Relaxed crystal structures

KMoF4 (P4/mmm), relaxed in r2SCAN+U:
{"group": "P4/mmm", "cell": {"a": 4.081, "c": 6.702}, "sites": [["K", "1d", 0.5, 0.5, 0.5], ["Mo", "1a", 0, 0, 0], ["F", "2f", 0, 0.5, 0], ["F", "2g", 0, 0, 0.3041]]}

WMoF6 (P4/mmm), relaxed in r2SCANh:
{"group": "P4/mmm", "cell": {"a": 4.086, "c": 8.167}, "sites": [["Mo", "1a", 0, 0, 0], ["W", "1b", 0, 0, 0.5], ["F", "2f", 0, 0.5, 0], ["F", "2e", 0, 0.5, 0.5], ["F", "2g", 0, 0, 0.2497]]}
